Relaxed surfaces of TiRu2Zn2 (I4/mmm)

Miller indices refer to the conventional cell with roughly a = 3.0 Å, c = 15.3 Å. A slab's termination, or an adsorbate's site, needn't be the most stable one. Unless it was free, the lattice is the bulk crystal's, which may come from another functional.

A (001) slab (4 Ru, 2 Ti and 4 Zn atoms), relaxed in RPBE:
10
Lattice="3.1111 0 0 0 3.1111 0 0 0 28.2871" pbc="T T F"
Zn 0 0 7.427
Ru 1.556 1.556 8.856
Ti 0 0 10.382
Ru 1.556 1.556 11.861
Zn 0 0 13.372
Zn 1.556 1.556 14.915
Ru 0 0 16.426
Ti 1.556 1.556 17.905
Ru 0 0 19.431
Zn 1.556 1.556 20.861

A (001) slab with H added as an adsorbate (1 H, 16 Ru, 8 Ti and 16 Zn atoms), relaxed in RPBE with the first 20 atoms held:
41
Lattice="6.2222 0 0 0 6.2222 0 0 0 28.2871" pbc="T T F"
Zn 0 0 6.177
Zn 3.111 0 6.177
Zn 0 3.111 6.177
Zn 3.111 3.111 6.177
Ru 1.556 1.556 7.606
Ru 4.667 1.556 7.606
Ru 1.556 4.667 7.606
Ru 4.667 4.667 7.606
Ti 0 0 9.132
Ti 3.111 0 9.132
Ti 0 3.111 9.132
Ti 3.111 3.111 9.132
Ru 1.556 1.556 10.611
Ru 4.667 1.556 10.611
Ru 1.556 4.667 10.611
Ru 4.667 4.667 10.611
Zn 0 0 12.122
Zn 3.111 0 12.122
Zn 0 3.111 12.122
Zn 3.111 3.111 12.122
Zn 1.553 1.553 13.666
Zn 4.669 1.554 13.666
Zn 1.554 4.669 13.666
Zn 4.668 4.668 13.667
Ru -0.001 -0.001 15.195
Ru 3.111 0 15.18
Ru 0 3.111 15.18
Ru 3.111 3.111 15.155
Ti 1.554 1.554 16.658
Ti 4.669 1.554 16.658
Ti 1.554 4.669 16.658
Ti 4.669 4.669 16.657
Ru 3.114 3.114 18.143
Ru 3.111 0 18.165
Ru 0 3.111 18.165
Ru 0.002 0.002 18.312
Zn 1.607 1.607 19.604
Zn 4.617 1.602 19.604
Zn 1.602 4.617 19.604
Zn 4.621 4.621 19.604
H 0.006 0.006 20.003

A (001) slab with CO added as an adsorbate (1 C, 1 O, 16 Ru, 8 Ti and 16 Zn atoms), relaxed in RPBE with the first 20 atoms held:
42
Lattice="6.2222 0 0 0 6.2222 0 0 0 28.2871" pbc="T T F"
Zn 0 0 6.177
Zn 3.111 0 6.177
Zn 0 3.111 6.177
Zn 3.111 3.111 6.177
Ru 1.556 1.556 7.606
Ru 4.667 1.556 7.606
Ru 1.556 4.667 7.606
Ru 4.667 4.667 7.606
Ti 0 0 9.132
Ti 3.111 0 9.132
Ti 0 3.111 9.132
Ti 3.111 3.111 9.132
Ru 1.556 1.556 10.611
Ru 4.667 1.556 10.611
Ru 1.556 4.667 10.611
Ru 4.667 4.667 10.611
Zn 0 0 12.122
Zn 3.111 0 12.122
Zn 0 3.111 12.122
Zn 3.111 3.111 12.122
Zn 1.539 1.539 13.665
Zn 4.683 1.539 13.665
Zn 1.539 4.683 13.665
Zn 4.683 4.683 13.665
Ru 3.111 3.111 15.123
Ru 0 0 15.24
Ru 3.111 0 15.183
Ru 0 3.111 15.183
Ti 1.552 1.552 16.653
Ti 4.67 1.552 16.653
Ti 1.552 4.67 16.653
Ti 4.67 4.67 16.653
Ru 3.111 3.111 18.063
Ru 3.111 0 18.16
Ru 0 3.111 18.16
Ru 0 0 18.648
Zn 1.698 1.698 19.614
Zn 4.524 1.698 19.614
Zn 1.698 4.524 19.614
Zn 4.524 4.524 19.614
C 0 0 20.531
O 0 0 21.722

A (001) slab (16 Ru, 8 Ti and 16 Zn atoms), relaxed in RPBE with the first 20 atoms held:
40
Lattice="6.2222 0 0 0 6.2222 0 0 0 28.2871" pbc="T T F"
Zn 0 0 6.177
Zn 3.111 0 6.177
Zn 0 3.111 6.177
Zn 3.111 3.111 6.177
Ru 1.556 1.556 7.606
Ru 4.667 1.556 7.606
Ru 1.556 4.667 7.606
Ru 4.667 4.667 7.606
Ti 0 0 9.132
Ti 3.111 0 9.132
Ti 0 3.111 9.132
Ti 3.111 3.111 9.132
Ru 1.556 1.556 10.611
Ru 4.667 1.556 10.611
Ru 1.556 4.667 10.611
Ru 4.667 4.667 10.611
Zn 0 0 12.122
Zn 3.111 0 12.122
Zn 0 3.111 12.122
Zn 3.111 3.111 12.122
Zn 1.554 1.554 13.671
Zn 4.668 1.554 13.671
Zn 1.554 4.668 13.671
Zn 4.668 4.668 13.671
Ru 0 0 15.188
Ru 3.111 0 15.182
Ru 0 3.111 15.182
Ru 3.111 3.111 15.181
Ti 1.556 1.556 16.659
Ti 4.666 1.556 16.659
Ti 1.556 4.666 16.659
Ti 4.666 4.666 16.659
Ru 0 0 18.184
Ru 3.111 0 18.179
Ru 0 3.111 18.179
Ru 3.111 3.111 18.18
Zn 1.556 1.556 19.612
Zn 4.666 1.556 19.612
Zn 1.556 4.666 19.612
Zn 4.666 4.666 19.612
